Relaxed point defects in ZrLu2O5 (P-1)

Each is one defect in a periodic cell, named by the atoms that it adds and removes. Nearby atoms may have rearranged, and its site needn't be the most stable one. Unless it was free, the lattice is the bulk crystal's, which may come from another functional.

Zr in place of one O atom (Lu16O39Zr9, charge +4), loosely relaxed in r2SCAN:
64
Lattice="0.0733 -3.7293 8.908 6.3398 7.3392 0.0062 -6.4241 7.4121 -0.0679" pbc="T T T"
Zr -0.034 3.649 0.049
Zr -0.049 7.384 -0.004
Lu -3.013 9.275 0.077
Lu 3.393 9.27 0.083
O -0.8 9.249 0.364
O 1.9 10.775 0.423
O -0.704 1.808 0.524
O 1.964 3.417 0.591
O -4.399 7.615 0.564
O 1.929 7.668 0.743
O -0.635 7.195 1.934
O -0.15 -0.258 2.041
O -3.184 5.434 2.026
O 3.288 5.569 2.001
O -0.204 11.228 2.019
O -0.269 3.847 2.225
O 3.42 9.382 2.293
Zr -4.442 7.047 2.564
Lu -0.774 9.224 2.629
Lu 1.898 4.077 2.701
Zr 2.349 7.475 2.774
Lu 1.963 10.998 2.756
Lu -0.919 1.691 2.969
Lu 5.207 5.5 3.106
Lu -1.234 5.59 3.099
O -5.322 5.628 3.62
O 1.148 5.948 3.632
O 1.119 8.929 3.63
O 1.301 1.43 3.719
O 4.061 7.344 3.872
O -2.83 7.223 4.079
Zr 3.166 1.793 4.393
O 2.657 3.769 4.781
O -1.265 9.691 4.88
O -4.001 3.697 4.954
O -1.061 2.119 5.187
O -1.173 5.139 5.208
O 5.28 5.355 5.233
Lu -5.225 5.47 5.732
Lu 1.191 5.455 5.74
Lu 0.937 9.319 5.826
Lu -1.927 -0.003 6.064
Zr -2.298 3.567 6.059
Zr 4.391 3.892 6.222
Lu -1.953 7.026 6.159
Lu 0.794 1.879 6.254
O -3.395 1.627 6.502
O 3.004 1.597 6.472
O 0.223 7.226 6.573
O 0.268 -0.182 6.776
O 3.163 5.568 6.774
O 0.125 11.215 6.756
O 0.54 3.881 6.938
O -3.31 5.5 6.86
O -1.955 3.369 8.098
O 4.378 3.427 8.253
O -1.953 7.601 8.289
O 0.739 9.203 8.309
O -1.875 0.221 8.371
O 0.781 1.789 8.484
Lu -3.376 1.729 8.704
Lu 3.016 1.742 8.766
Zr 0.053 7.363 8.782
Zr -0.011 11.01 8.825

Zr in place of one O atom (Lu16O39Zr9, charge +6), loosely relaxed in r2SCAN:
64
Lattice="0.0733 -3.7293 8.908 6.3398 7.3392 0.0062 -6.4241 7.4121 -0.0679" pbc="T T T"
Zr -0.017 7.451 -0.008
Zr -0.096 11.087 0.001
Zr -0.084 3.604 0.075
Lu 3.348 9.278 0.08
O -0.792 1.773 0.541
O -4.376 7.628 0.531
O -0.947 9.221 0.535
O 1.832 10.761 0.459
O 1.965 3.354 0.64
O 1.997 7.622 0.675
O -3.171 5.463 2.025
O 3.261 5.511 1.981
O -0.282 7.164 1.984
O -0.139 -0.233 2.06
O -0.323 3.823 2.23
O -0.304 11.154 2.162
O 3.357 9.371 2.295
Zr -4.427 7.091 2.513
Lu 1.802 4.052 2.725
Zr 2.279 7.432 2.735
Lu -0.758 9.062 2.799
Lu 1.941 11.012 2.773
Lu -0.979 1.699 2.935
Lu -1.19 5.604 3.046
Lu 5.17 5.549 3.11
O 1.486 1.662 3.426
O -5.257 5.717 3.627
O -2.539 7.604 3.62
O 1.166 5.874 3.685
O 1.104 8.91 3.687
O 3.982 7.329 3.861
Zr 3.108 1.824 4.617
O 3.02 3.821 4.599
O -4.056 3.69 4.955
O -1.315 9.553 5.073
O -1.07 2.118 5.151
O -1.172 5.173 5.16
O 5.372 5.442 5.217
Lu -5.215 5.511 5.736
Lu 1.209 5.506 5.781
Lu 0.945 9.325 5.89
Zr -2.333 3.577 5.997
Lu -1.977 0.014 6.051
Lu -1.843 7.069 6.111
Zr 4.513 4.006 6.207
O 2.705 1.231 6.407
Lu 0.616 1.828 6.409
O -3.394 1.657 6.517
O -3.262 5.534 6.731
O 3.204 5.571 6.746
O 0.252 7.2 6.66
O 0.169 11.253 6.781
O 0.194 -0.23 6.854
O 0.722 3.872 6.966
O -1.906 3.398 8.028
O 4.384 3.34 8.174
O -1.979 7.585 8.222
O -1.915 0.221 8.394
O 0.688 9.177 8.381
O 0.685 1.78 8.586
Lu -3.388 1.735 8.71
Lu 2.968 1.727 8.783
Lu -2.972 5.537 8.789
Zr 6.365 3.579 8.905

Zr in place of one O atom (Lu16O39Zr9, charge -2), loosely relaxed in r2SCAN:
64
Lattice="0.0733 -3.7293 8.908 6.3398 7.3392 0.0062 -6.4241 7.4121 -0.0679" pbc="T T T"
Zr -0.144 7.172 0.08
Zr -0.116 3.91 0.159
Lu -2.994 9.285 0.176
O -0.784 9.182 0.449
O 1.972 10.753 0.422
O -0.696 1.875 0.533
O 1.923 3.468 0.623
O 2.002 7.587 0.569
O -4.404 7.673 0.618
O -0.223 -0.283 2.004
O 3.22 5.594 1.97
O -0.123 11.228 1.984
O -3.168 5.454 2.099
O -0.017 7.353 2.156
O 3.374 9.312 2.191
O -0.295 3.786 2.346
Zr -4.472 7.116 2.665
Zr 2.233 7.47 2.669
Lu -0.733 9.284 2.731
Lu 1.92 4.004 2.791
Lu 2.018 11.027 2.783
Lu -0.953 1.65 2.904
Lu -1.123 5.695 2.897
Lu 5.144 5.418 3.087
O 1.228 1.605 3.482
O -5.43 5.538 3.601
O 1.269 5.891 3.729
O 1.23 9.061 3.714
O 3.98 7.319 3.837
Zr -3.207 9.141 4.2
O -3.545 7.049 4.62
O -3.79 3.791 4.916
O 2.18 3.577 4.991
O -1.115 2.151 5.086
O -1.205 5.318 5.054
O -1.123 9.293 5.126
O 5.142 5.214 5.194
Lu -5.014 5.641 5.68
Lu 1.066 5.386 5.776
Lu 1.01 9.389 5.905
Lu -1.942 -0.087 5.993
Lu 0.835 1.968 6.043
Zr 4.146 3.669 5.987
Zr -2.14 3.671 6.103
Lu -1.946 7.193 6.16
O 0.213 -0.088 6.515
O 3.035 1.604 6.495
O -3.324 1.665 6.551
O 3.014 5.554 6.742
O 0.281 7.209 6.656
O -5.857 3.979 6.799
O 0.086 3.853 6.873
O -3.162 5.53 6.951
O -1.898 0.117 8.243
O 0.92 1.807 8.213
O -2.055 3.431 8.191
O 4.473 3.39 8.157
O -1.898 7.613 8.354
O 0.759 9.196 8.395
Lu 3.047 1.766 8.721
Lu -3.289 1.718 8.755
Zr -6.3 3.759 8.767
Zr 0.11 7.302 8.799
Lu 3.525 5.475 8.881

Zr in place of one O atom (Lu16O39Zr9, charge -4), loosely relaxed in r2SCAN:
64
Lattice="0.0733 -3.7293 8.908 6.3398 7.3392 0.0062 -6.4241 7.4121 -0.0679" pbc="T T T"
Zr -0.19 14.496 -0.054
Zr 0.068 3.686 0.02
Lu -3.082 9.092 -0.048
O -0.632 1.782 0.267
O 2.081 3.493 0.633
O 2.028 7.638 0.594
O 1.965 10.85 0.554
O -4.447 7.472 0.657
O -0.945 9.362 0.802
Zr -2.048 11.122 1.52
O 3.295 5.684 1.932
O -0.316 -0.072 2.041
O -0.158 7.185 2.03
O -3.05 5.444 2.076
O -0.267 3.756 2.186
O 3.365 9.352 2.206
O -3.082 9.237 2.253
Zr 2.168 7.33 2.697
Zr -4.159 7.452 2.726
Lu 1.947 11.026 2.771
Lu -1.02 1.718 2.94
Lu 1.912 3.674 3.032
Lu -1.098 5.6 3.051
Lu -1.014 8.928 3.163
Lu 5.299 5.707 3.316
O 1.128 1.525 3.726
O 1.218 5.758 3.738
O -5.22 5.884 3.661
O 1.139 8.962 3.656
O -2.443 7.301 3.907
O 3.845 7.337 3.978
O -3.853 3.732 4.907
O -1.149 2.081 5.09
O 2.231 3.622 5.148
O -1.192 5.152 5.112
O -1.125 9.45 5.312
O 5.308 5.28 5.427
Zr 4.141 3.649 5.832
Lu -5.193 5.481 5.76
Lu 0.957 1.88 5.914
Lu 1.014 5.381 5.931
Lu 1.068 9.387 5.886
Lu -1.925 -0.014 6.101
Zr -2.127 3.593 6.103
Lu -1.971 7.351 6.073
O 0.239 7.355 6.316
O 2.946 1.501 6.529
O -3.254 1.699 6.592
O 0.322 -0.119 6.708
O -3.28 5.641 6.749
O 3.064 5.692 6.722
O 0.095 3.629 6.762
O -5.814 3.899 6.93
O 4.376 3.41 8.04
O -2.018 3.461 8.227
O -1.9 7.642 8.243
O 0.857 9.093 8.159
O -1.833 0.246 8.397
O 0.72 1.863 8.519
Zr 0.18 7.133 8.571
Lu 2.904 1.855 8.692
Lu -3.388 1.747 8.817
Zr 0.03 3.941 8.834
Lu 3.482 5.531 8.879

Zr in place of one O atom (Lu16O39Zr9, charge +3, atomic moments summing to 0.7 μB), relaxed in r2SCAN:
64
Lattice="0.0733 -3.7293 8.908 6.3398 7.3392 0.0062 -6.4241 7.4121 -0.0679" pbc="T T T"
Zr -0.042 7.373 -0.025
Zr -0.036 3.663 0.055
Lu -3.012 9.285 0.089
Lu 3.401 9.274 0.073
O -0.787 9.246 0.346
O 1.905 10.778 0.422
O -0.701 1.818 0.503
O -4.4 7.628 0.548
O 1.964 3.43 0.588
O 1.931 7.682 0.733
O -0.621 7.185 1.917
O -0.161 -0.232 2.035
O -3.162 5.43 2.025
O 3.312 5.599 1.985
O -0.19 11.232 2.014
O -0.252 3.844 2.244
O 3.433 9.391 2.292
Zr -4.41 7.115 2.569
Lu -0.736 9.218 2.614
Lu 1.917 4.13 2.691
Zr 2.371 7.493 2.764
Lu 1.967 11.035 2.754
Lu -0.907 1.692 3.004
Lu 5.242 5.51 3.109
Lu -1.237 5.608 3.115
O -5.306 5.649 3.643
O 1.157 5.984 3.638
O 1.145 8.933 3.622
O 1.188 1.327 3.921
O 4.068 7.347 3.884
O -2.73 7.18 4.101
Zr -3.24 9.18 4.232
O 2.603 3.762 4.766
O -1.232 9.684 4.837
O -4.012 3.689 4.957
O -1.109 2.13 5.21
O -1.166 5.12 5.227
O 5.241 5.313 5.23
Lu 1.184 5.444 5.736
Lu -5.257 5.461 5.737
Lu 0.923 9.32 5.816
Lu -1.943 -0.022 6.077
Zr -2.317 3.566 6.072
Lu 0.811 1.856 6.187
Zr 4.33 3.814 6.185
Lu -1.969 7.028 6.167
O -3.414 1.617 6.519
O 3.02 1.614 6.462
O 0.217 7.226 6.573
O 0.247 -0.19 6.779
O 3.143 5.566 6.777
O 0.112 11.192 6.753
O 0.56 3.855 6.925
O -3.332 5.507 6.865
O -1.957 3.371 8.107
O 4.367 3.431 8.245
O -1.947 7.612 8.307
O 0.733 9.205 8.32
O -1.879 0.234 8.381
O 0.789 1.785 8.475
Lu -3.388 1.743 8.723
Lu 3.012 1.746 8.744
Zr 0.06 7.362 8.774
Zr -0.02 11.013 8.824

Zr in place of one O atom (Lu16O39Zr9, charge +1, atomic moments summing to 2.1 μB), relaxed in r2SCAN:
64
Lattice="0.0733 -3.7293 8.908 6.3398 7.3392 0.0062 -6.4241 7.4121 -0.0679" pbc="T T T"
Zr -0.06 7.324 -0.028
Lu -3.026 9.307 0.118
Lu 3.391 9.28 0.083
O -0.773 9.239 0.314
O 1.89 10.779 0.415
O 2.006 3.492 0.611
O -4.322 7.585 0.572
O -0.816 1.827 0.688
O 1.925 7.664 0.734
O -0.631 7.163 1.92
O -0.124 -0.251 2.003
O -3.162 5.371 2.028
O 3.319 5.633 1.997
O -0.205 11.237 2.003
O -0.225 3.82 2.305
O 3.392 9.388 2.323
Zr -4.423 7.077 2.594
Lu -0.749 9.204 2.592
Lu 1.914 4.142 2.702
Zr 2.38 7.501 2.772
Lu 1.945 11.016 2.769
Lu -0.887 1.692 2.985
Lu 5.254 5.526 3.101
Lu -1.248 5.575 3.109
O 1.132 8.925 3.634
O -5.325 5.586 3.66
O 1.167 6.027 3.671
O 4.085 7.359 3.883
O 1.138 1.203 3.953
O -2.837 7.09 4.135
Zr -3.231 9.199 4.135
O 2.528 3.764 4.827
O -1.235 9.675 4.825
O -3.985 3.684 4.966
O -1.101 2.169 5.209
O -1.158 5.143 5.226
O 5.214 5.314 5.231
Lu -5.26 5.447 5.768
Lu 1.174 5.462 5.754
Lu 0.917 9.3 5.814
Lu -1.925 -0.008 6.069
Lu 0.882 1.902 6.119
Zr -2.291 3.586 6.078
Lu -2.005 7.089 6.149
Zr 4.298 3.785 6.178
O -3.413 1.601 6.517
O 3.075 1.668 6.486
O 0.192 7.255 6.573
O 0.266 -0.133 6.675
O 0.083 11.131 6.68
O 3.124 5.595 6.782
O 0.529 3.876 6.937
O -3.302 5.516 6.87
O -1.951 3.334 8.106
O 4.38 3.499 8.233
O -1.957 7.635 8.319
O 0.739 9.244 8.334
O -1.839 0.195 8.357
O 0.794 1.755 8.439
Lu -3.376 1.709 8.723
Lu 3.017 1.8 8.75
Zr 0.163 -3.575 8.833
Zr 0.128 -0.213 8.839
Zr 0.035 7.413 8.784

Zr in place of one O atom (Lu16O39Zr9, charge +5, atomic moments summing to 0.4 μB), loosely relaxed in r2SCAN:
64
Lattice="0.0733 -3.7293 8.908 6.3398 7.3392 0.0062 -6.4241 7.4121 -0.0679" pbc="T T T"
Zr -0.036 7.4 -0.018
Lu -3.015 9.271 -0.014
Zr -0.049 3.633 0.06
Lu 3.374 9.274 0.09
O -0.838 9.241 0.412
O 1.876 10.774 0.433
O -0.743 1.795 0.529
O 1.966 3.378 0.629
O -4.383 7.631 0.584
O 1.955 7.644 0.722
O -0.539 7.174 1.936
O -3.189 5.439 2.032
O 3.277 5.532 1.997
O -0.147 -0.246 2.055
O -0.247 11.198 2.062
O -0.286 3.823 2.234
O 3.394 9.377 2.298
Zr -4.438 7.056 2.571
Lu 1.853 4.065 2.727
Lu -0.769 9.162 2.679
Zr 2.325 7.456 2.76
Lu 1.947 11.001 2.754
Lu -0.942 1.694 2.962
Lu 5.195 5.518 3.103
Lu -1.223 5.583 3.08
O 1.362 1.513 3.646
O -5.305 5.653 3.622
O 1.142 5.919 3.641
O 1.101 8.917 3.637
O -2.679 7.334 3.93
O 4.025 7.334 3.868
Zr 3.174 1.82 4.494
O 2.784 3.816 4.749
O -4.029 3.693 4.948
O -1.276 9.708 4.909
O -1.074 2.107 5.181
O -1.169 5.13 5.194
O 5.323 5.417 5.229
Lu -5.226 5.486 5.737
Lu 1.208 5.479 5.753
Lu 0.937 9.329 5.841
Zr -2.322 3.561 6.033
Lu -1.95 0.023 6.066
Lu -1.917 7.018 6.123
Zr 4.442 3.98 6.216
Lu 0.735 1.849 6.293
O 2.888 1.413 6.425
O -3.405 1.647 6.512
O 0.231 7.225 6.59
O 0.241 -0.199 6.81
O -3.298 5.504 6.811
O 3.183 5.592 6.773
O 0.143 11.238 6.77
O 0.625 3.874 6.94
O -1.94 3.386 8.071
O 4.379 3.39 8.215
O -1.965 7.587 8.253
O 0.723 9.202 8.336
O -1.886 0.234 8.388
O 0.758 1.777 8.511
Lu -3.379 1.741 8.716
Lu 2.999 1.728 8.771
Zr 0.028 7.363 8.814
Zr -0.027 11.007 8.835

Zr in place of one O atom (Lu16O39Zr9, charge -1, atomic moments summing to 0.7 μB), loosely relaxed in r2SCAN:
64
Lattice="0.0733 -3.7293 8.908 6.3398 7.3392 0.0062 -6.4241 7.4121 -0.0679" pbc="T T T"
Lu 3.443 9.213 0.007
Zr -0.111 3.898 0.134
Zr -0.143 7.164 0.08
Lu -2.992 9.287 0.163
O -0.777 9.183 0.433
O 1.968 10.762 0.431
O -0.703 1.869 0.536
O 1.927 3.467 0.615
O 1.995 7.583 0.601
O -4.403 7.673 0.609
O -0.203 -0.278 2.011
O 3.232 5.575 1.986
O -0.126 11.234 1.985
O -3.165 5.477 2.1
O -0.077 7.341 2.157
O 3.382 9.32 2.211
O -0.284 3.758 2.346
Zr -4.487 7.089 2.644
Zr 2.234 7.461 2.686
Lu -0.722 9.292 2.696
Lu 1.914 3.993 2.776
Lu 2.027 11.024 2.785
Lu -0.945 1.652 2.908
Lu -1.101 5.646 2.893
Lu 5.153 5.437 3.09
O 1.28 1.604 3.478
O -5.426 5.541 3.605
O 1.252 5.883 3.722
O 1.226 9.056 3.698
O 3.981 7.317 3.837
Zr -3.188 9.175 4.238
O -3.538 7.09 4.592
O -3.798 3.788 4.921
O 2.223 3.591 4.992
O -1.157 9.295 5.031
O -1.103 2.141 5.093
O -1.213 5.315 5.058
O 5.137 5.223 5.199
Lu -5.025 5.629 5.681
Lu 1.056 5.397 5.777
Lu 1.013 9.383 5.883
Lu -1.943 -0.075 5.996
Lu 0.838 1.96 6.058
Zr -2.139 3.663 6.101
Zr 4.157 3.72 6.063
Lu -1.96 7.172 6.177
O 0.217 -0.092 6.535
O 3.058 1.621 6.507
O -3.333 1.666 6.544
O 0.269 7.228 6.64
O 3.02 5.529 6.756
O 0.417 11.302 6.775
O 0.096 3.849 6.866
O -3.182 5.527 6.943
O -1.905 0.111 8.24
O 0.931 1.809 8.211
O -2.051 3.429 8.188
O 4.459 3.403 8.169
O -1.9 7.608 8.354
O 0.754 9.203 8.393
Lu -3.286 1.714 8.749
Lu 3.044 1.759 8.744
Zr -6.286 3.771 8.761
Zr 0.109 7.312 8.796

Zr in place of one O atom (Lu16O39Zr9, charge -3, atomic moments summing to 0.7 μB), loosely relaxed in r2SCAN:
64
Lattice="0.0733 -3.7293 8.908 6.3398 7.3392 0.0062 -6.4241 7.4121 -0.0679" pbc="T T T"
Lu -3.087 9.083 -0.051
Zr -0.179 14.496 -0.05
Zr 0.069 3.68 0.005
Lu 3.423 9.271 -0.008
O -0.63 1.777 0.25
O 2.09 3.508 0.634
O 2.03 7.64 0.611
O 1.944 10.847 0.554
O -4.441 7.474 0.658
O -0.943 9.385 0.81
Zr -2.073 11.135 1.514
O 3.317 5.654 1.943
O -0.316 -0.062 2.04
O -0.183 7.182 2.016
O -3.062 5.435 2.082
O -0.265 3.738 2.194
O 3.363 9.363 2.217
O -3.09 9.276 2.265
Zr 2.167 7.331 2.713
Zr -4.16 7.447 2.731
Lu 1.941 11.022 2.775
Lu -1.03 1.717 2.962
Lu 1.862 3.639 3.014
Lu -1.108 5.59 3.044
Lu -1.013 8.922 3.146
Lu 5.31 5.698 3.28
O 1.135 8.946 3.648
O 1.128 1.526 3.726
O 1.22 5.74 3.72
O -5.231 5.892 3.654
O -2.441 7.306 3.902
O 3.85 7.33 3.974
O -3.856 3.729 4.904
O -1.138 2.081 5.106
O 2.297 3.625 5.122
O -1.182 5.148 5.11
O -1.137 9.456 5.291
O 5.277 5.267 5.395
Lu -5.2 5.477 5.754
Lu 0.967 1.875 5.916
Zr 4.159 3.639 5.915
Lu 1.026 5.381 5.91
Lu 1.072 9.39 5.88
Lu -1.932 -0.017 6.107
Zr -2.125 3.594 6.096
Lu -1.976 7.352 6.071
O 0.241 7.356 6.319
O 2.954 1.51 6.559
O -3.25 1.704 6.591
O 0.318 -0.123 6.703
O -3.284 5.636 6.747
O 0.142 3.636 6.764
O 3.055 5.685 6.752
O 0.486 11.235 6.92
O 4.364 3.419 8.041
O 0.872 9.101 8.144
O -1.995 3.468 8.224
O -1.884 7.645 8.257
O -1.835 0.243 8.406
O 0.7 1.87 8.528
Zr 0.192 7.151 8.554
Lu 2.877 1.874 8.704
Lu -3.378 1.75 8.816
Zr 0.037 3.951 8.835

Zr in place of one Lu atom (Lu39O100Zr21, charge +1), relaxed in r2SCAN:
160
Lattice="-6.4552 3.7658 -8.9451 0.011 -11.0219 -8.8463 -12.7217 -7.3027 -0.0432" pbc="T T T"
Zr -12.807 -10.908 -17.796
O -6.823 -7.459 -15.809
O -9.5 -9.232 -15.701
O -15.731 -12.547 -15.635
O -13.006 -10.851 -15.59
Lu -17.185 -10.902 -15.054
Zr -16.902 -14.567 -15.03
Lu -10.798 -10.949 -15.018
Zr -10.522 -7.214 -15.001
Lu -13.772 -12.919 -14.793
Lu -7.421 -5.579 -14.829
Lu -7.544 -9.074 -14.67
Lu -13.93 -9.042 -14.696
O -11.641 -13.109 -14.09
O -5.254 -8.761 -14.095
O -11.638 -8.734 -14.145
O -11.677 -5.748 -14.117
O -5.271 -5.748 -14.107
O -15.21 -14.595 -13.874
O -8.82 -7.294 -13.864
O -16.732 -10.882 -12.906
O -10.355 -10.928 -12.858
O -10.415 -3.542 -12.882
O -13.901 -12.435 -12.616
O -13.927 -9.456 -12.596
O -7.546 -9.501 -12.576
O -7.557 -5.088 -12.636
O -7.594 -2.107 -12.594
Lu -18.03 -9.093 -12.08
Lu -5.265 -9.172 -12.001
Lu -11.644 -9.141 -12.041
Lu -11.763 -12.633 -11.888
Lu -11.809 -5.255 -11.926
Lu -5.431 -5.288 -11.887
Lu -14.746 -14.597 -11.697
Zr -15.057 -10.96 -11.73
Zr -8.665 -11 -11.707
Lu -8.395 -7.261 -11.692
Lu -14.772 -7.238 -11.729
Zr -8.714 -3.622 -11.742
O -16.188 -5.558 -11.26
O -9.773 -12.994 -11.176
O -16.159 -12.936 -11.217
O -12.573 -7.343 -11.158
O -9.815 -5.602 -11.22
O -12.539 -14.71 -11.125
O -16.069 -8.953 -11.052
O -6.2 -7.374 -11.125
O -9.739 -1.604 -11.05
O -6.233 0.012 -11.15
O -9.682 -8.987 -11.019
O -3.308 -9.021 -10.977
O -12.286 -10.766 -10.879
O -12.386 -3.376 -10.932
O -5.954 -3.413 -10.885
O -5.914 -10.796 -10.849
O -14.781 -11.159 -9.657
O -8.448 -3.808 -9.666
O -14.863 -3.731 -9.673
O -8.4 -11.202 -9.629
O -2.023 -11.231 -9.586
O -14.681 -14.342 -9.412
O -14.722 -6.966 -9.445
O -8.345 -6.998 -9.404
O -18.434 -5.369 -9.361
O -12.08 -5.414 -9.351
O -8.388 0.373 -9.43
O -8.348 -14.448 -9.345
O -12.002 -12.811 -9.273
O -5.663 -12.84 -9.263
O -5.684 -5.457 -9.316
Lu -9.806 -12.849 -8.96
Lu -16.234 -5.46 -9.04
Lu -9.856 -5.485 -8.995
Zr -12.746 -14.645 -8.908
Lu -3.438 -12.903 -8.925
Zr -12.751 -10.956 -8.91
Zr -6.368 -10.979 -8.877
Zr -0.007 -11.014 -8.86
Lu -15.69 -9.046 -8.876
Zr -12.771 -7.268 -8.935
Zr -6.396 -7.294 -8.894
Lu -3.479 -5.522 -8.947
Zr -12.779 -3.572 -8.947
Zr -6.412 -3.612 -8.914
Zr -15.73 -1.654 -8.907
Lu -9.34 -1.702 -8.88
Zr -6.432 0.081 -8.929
Lu -9.311 -9.07 -8.841
Lu -2.941 -9.112 -8.801
O -13.621 -1.733 -8.593
O -13.478 -9.108 -8.517
O -7.105 -9.14 -8.477
O -7.133 -1.762 -8.516
O -10.882 -0.21 -8.468
O -10.765 -15.035 -8.447
O -0.739 -9.18 -8.424
O -10.821 -7.551 -8.428
O -4.444 -7.595 -8.39
O -4.479 -0.222 -8.429
O -17.118 -3.246 -8.29
O -10.714 -10.744 -8.168
O -10.774 -3.357 -8.217
O -4.381 -3.412 -8.16
O -4.338 -10.79 -8.132
O -13.246 -3.752 -6.978
O -6.825 -11.192 -6.91
O -13.193 -11.145 -6.937
O -15.872 -5.519 -6.868
O -6.883 -3.813 -6.946
O -9.429 -12.977 -6.797
O -9.485 -5.566 -6.82
O -3.094 -5.619 -6.772
O -12.91 -14.552 -6.697
O -12.973 -7.176 -6.711
O -6.589 -7.221 -6.669
O -9.393 -1.588 -6.652
O -6.626 0.153 -6.704
O -9.35 -8.954 -6.612
O -2.966 -8.997 -6.576
O -3.007 -1.617 -6.61
Zr -10.456 -10.932 -6.093
Lu -10.768 -7.294 -6.142
Lu -4.389 -7.34 -6.103
Zr -10.497 -3.56 -6.13
Zr -4.111 -3.601 -6.085
Lu -4.431 0.032 -6.142
Lu -13.735 -9.269 -5.946
Lu -7.351 -9.31 -5.92
Lu -7.396 -1.932 -5.947
Lu -13.906 -5.383 -5.834
Lu -7.526 -5.429 -5.783
Lu -1.135 -5.462 -5.748
O -11.625 -5.064 -5.262
O -11.563 -12.456 -5.235
O -11.6 -9.458 -5.204
O -5.242 -5.103 -5.22
O -5.266 -2.125 -5.208
O -8.824 -3.644 -4.966
O -8.764 -11.028 -4.946
O -2.421 -3.678 -4.936
O -10.312 -7.24 -3.97
O -3.984 0.067 -3.977
O -13.87 -8.783 -3.75
O -7.484 -8.825 -3.721
O -13.908 -5.787 -3.734
O -7.563 -5.807 -3.67
O -7.532 -1.467 -3.737
Lu -11.632 -5.484 -3.167
Lu -5.239 -5.52 -3.125
Lu -11.737 -8.983 -3.014
Lu -5.398 -1.645 -3.011
Zr -8.621 -7.37 -2.826
Lu -8.36 -3.613 -2.816
Lu -1.983 -3.65 -2.774
Zr -2.3 -0.012 -2.824
O -3.406 -1.992 -2.298
O -6.177 -3.727 -2.227
O -12.293 -7.109 -2.026
O -9.684 -5.342 -2.022
